Relaxed crystal structures

W2MoSe3S3 (Cmc21), relaxed in r2SCAN+rVV10:
{"group": "Cmc2_1", "cell": {"a": 9.709, "b": 5.605, "c": 12.767}, "sites": [["Mo", "4a", 0, 0.3334, 0.25], ["W", "8b", 0.3333, 0.3334, 0.2504], ["Se", "4a", 0, 0.6669, 0.1173], ["Se", "8b", 0.3332, 0.6666, 0.1173], ["S", "4a", 0, 0.6679, 0.3698], ["S", "8b", 0.3328, 0.6661, 0.3698]]}

W2Se3S4 (C2), relaxed in r2SCAN+rVV10:
{"group": "C2", "cell": {"a": 6.33, "b": 10.971, "c": 12.049, "beta": 91.18}, "sites": [["W", "2a", 0, 0, 0], ["W", "2a", 0, 0.4998, 0], ["W", "4c", 0.2506, 0.2499, 0.0004], ["S", "4c", 0.0046, 0.1667, 0.1295], ["S", "4c", 0.0059, 0.6662, 0.1301], ["S", "4c", 0.2552, 0.4168, 0.13], ["S", "4c", 0.7547, 0.4165, 0.1298], ["Se", "4c", 0.272, 0.2437, 0.396], ["Se", "4c", 0.0307, 0.0808, 0.404], ["Se", "4c", 0.0367, 0.409, 0.4047]]}

W8Se11S14 (P-3), relaxed in r2SCAN+rVV10:
{"group": "P-3", "cell": {"a": 6.386, "c": 19.334}, "sites": [["W", "2d", "1/3", "2/3", 0.3393], ["W", "6g", 0.835, 0.1661, 0.339], ["Se", "1a", 0, 0, 0], ["Se", "2d", "1/3", "2/3", -0.0287], ["Se", "6g", 0.3232, 0.0249, 0.089], ["Se", "2d", "2/3", "1/3", 0.2498], ["S", "6g", 0.1658, 0.8321, 0.2589], ["S", "2d", "2/3", "1/3", 0.4182], ["S", "6g", 0.1663, 0.8328, 0.4198]]}

Sn2W8Se11S12 (P-3), relaxed in r2SCAN+rVV10:
{"group": "P-3", "cell": {"a": 6.425, "c": 19.5}, "sites": [["W", "2d", "1/3", "2/3", 0.3376], ["W", "6g", 0.8364, 0.1647, 0.3373], ["Se", "1a", 0, 0, 0], ["Sn", "2d", "1/3", "2/3", 0.0007], ["Se", "6g", 0.3283, 0.0026, 0.0824], ["Se", "2d", "2/3", "1/3", 0.2505], ["S", "6g", 0.166, 0.8319, 0.258], ["Se", "2d", "2/3", "1/3", 0.4238], ["S", "6g", 0.1662, 0.833, 0.417]]}

RuW2Se4 (P-1), relaxed in r2SCAN+rVV10:
{"group": "P-1", "cell": {"a": 6.641, "b": 6.635, "c": 6.777, "alpha": 94.58, "beta": 92.07, "gamma": 94.12}, "sites": [["W", "2i", 0.2343, 0.4155, 0.5511], ["W", "2i", 0.5413, 0.2332, 0.4098], ["Ru", "2i", 0.4107, 0.5491, 0.234], ["Se", "2i", 0.3692, 0.1294, 0.7336], ["Se", "2i", 0.7218, 0.3731, 0.118], ["Se", "2i", 0.1303, 0.7352, 0.3759], ["Se", "2i", 0.2092, 0.2168, 0.2133]]}

W3Se4 (R-3), relaxed in r2SCAN+rVV10:
{"group": "R-3", "cell": {"a": 9.595, "c": 11.219}, "sites": [["W", "18f", 0.018, 0.1678, 0.3963], ["Se", "6c", 0, 0, 0.2142], ["Se", "18f", 0.0037, 0.3744, 0.2492]]}

W2Se3S4 (P1), no spin, relaxed in r2SCAN+rVV10:
{"group": "P1", "cell": {"a": 6.357, "b": 6.383, "c": 11.839, "alpha": 95.22, "beta": 94.21, "gamma": 120.57}, "sites": [["W", "1a", 0, 0, 0], ["W", "1a", 0.5012, -0.0001, -0.0005], ["W", "1a", -0.0003, 0.4996, -0.0009], ["W", "1a", 0.5005, 0.4993, -0.0003], ["S", "1a", 0.2062, 0.3768, 0.1329], ["S", "1a", 0.7073, 0.3758, 0.1334], ["S", "1a", 0.207, 0.8761, 0.1329], ["S", "1a", 0.7062, 0.8755, 0.1339], ["S", "1a", 0.1258, 0.2899, 0.8662], ["S", "1a", 0.6257, 0.2897, 0.8652], ["S", "1a", 0.1267, 0.7917, 0.8662], ["S", "1a", 0.6269, 0.7897, 0.8659], ["Se", "1a", 0.5775, 0.5574, 0.4229], ["Se", "1a", 0.2055, 0.1746, 0.3969], ["Se", "1a", 0.4149, 0.8197, 0.4168], ["Se", "1a", 0.9272, 0.4151, 0.5758], ["Se", "1a", 0.2964, 0.7995, 0.6009], ["Se", "1a", 0.0938, 0.156, 0.5821]]}

Sn2W8Se13S16 (P-1), relaxed in r2SCAN+rVV10:
{"group": "P-1", "cell": {"a": 6.382, "b": 6.392, "c": 24.733, "alpha": 89.31, "beta": 91.75, "gamma": 120.25}, "sites": [["W", "2i", -0.1306, 0.1712, 0.2643], ["W", "2i", 0.3689, 0.1697, 0.2646], ["W", "2i", -0.1318, 0.671, 0.2644], ["W", "2i", 0.3693, 0.6709, 0.2644], ["S", "2i", 0.0276, 0.0031, 0.2013], ["S", "2i", 0.5285, 0.0031, 0.2015], ["S", "2i", 0.0274, 0.5045, 0.2016], ["S", "2i", 0.5261, 0.5014, 0.2016], ["S", "2i", 0.043, 0.0055, 0.3272], ["S", "2i", 0.5445, 0.0049, 0.3276], ["S", "2i", 0.0435, 0.5059, 0.3272], ["S", "2i", 0.5425, 0.5043, 0.3276], ["Sn", "2i", 0.3335, 0.6666, 0], ["Se", "1a", 0, 0, 0], ["Se", "2i", 0.3336, 1.0006, 0.0653], ["Se", "2i", 1.0079, 0.3264, 0.0653], ["Se", "2i", 0.6824, 0.675, 0.0654], ["Se", "2i", 0.3419, 0.0926, 0.4641], ["Se", "2i", -0.0209, 0.7205, 0.4525], ["Se", "2i", 0.1819, 0.3576, 0.4606]]}

Ge2W8Se13S16 (P-1), relaxed in r2SCAN+rVV10:
{"group": "P-1", "cell": {"a": 6.333, "b": 6.344, "c": 24.915, "alpha": 88.91, "beta": 84.19, "gamma": 120.23}, "sites": [["W", "2i", 1.0104, 0.2368, 0.262], ["W", "2i", 0.511, 0.2362, 0.2623], ["W", "2i", 1.0113, 0.7373, 0.2621], ["W", "2i", 0.5111, 0.7362, 0.2621], ["S", "2i", 0.2146, 0.0946, 0.1988], ["S", "2i", 0.7131, 0.092, 0.1988], ["S", "2i", 0.2145, 0.5937, 0.1986], ["S", "2i", 0.7152, 0.5928, 0.199], ["S", "2i", 0.1401, 0.0475, 0.3253], ["S", "2i", 0.6406, 0.0458, 0.3256], ["S", "2i", 0.1406, 0.5471, 0.3253], ["S", "2i", 0.6405, 0.5465, 0.3257], ["Ge", "2i", 0.3337, 0.6668, -0.0002], ["Se", "1a", 0, 0, 0], ["Se", "2i", 0.3077, -0.0256, 0.061], ["Se", "2i", -0.0327, 0.3238, 0.061], ["Se", "2i", 0.6179, 0.6339, 0.0611], ["Se", "2i", 0.3605, 0.0976, 0.4602], ["Se", "2i", 0.9952, 0.7292, 0.4526], ["Se", "2i", 0.2085, 0.3715, 0.4584]]}

Ti2W8Se13S16 (P-1), relaxed in r2SCAN+rVV10:
{"group": "P-1", "cell": {"a": 6.34, "b": 6.351, "c": 25.246, "alpha": 81.84, "beta": 84.33, "gamma": 120.23}, "sites": [["W", "2i", 0.096, 0.4001, 0.2603], ["W", "2i", 0.5955, 0.3997, 0.2605], ["W", "2i", 0.0956, 0.8994, 0.2604], ["W", "2i", 0.5971, 0.9007, 0.2604], ["S", "2i", 0.3193, 0.2971, 0.1966], ["S", "2i", 0.8202, 0.2997, 0.1966], ["S", "2i", 0.3219, 0.7988, 0.1967], ["S", "2i", 0.8203, 0.7981, 0.1965], ["S", "2i", 0.2038, 0.1681, 0.3241], ["S", "2i", 0.7051, 0.1683, 0.3244], ["S", "2i", 0.2053, 0.6687, 0.3241], ["S", "2i", 0.704, 0.6677, 0.3245], ["Ti", "2i", 0.3329, 0.6662, 0.0005], ["Se", "1a", 0, 0, 0], ["Se", "2i", 0.2819, 0.9384, 0.0606], ["Se", "2i", 0.9441, 0.2742, 0.0606], ["Se", "2i", 0.6079, 0.6003, 0.0606], ["Se", "2i", 0.3749, 0.1251, 0.4606], ["Se", "2i", 1.0142, 0.7623, 0.4521], ["Se", "2i", 0.2224, 0.3991, 0.4585]]}
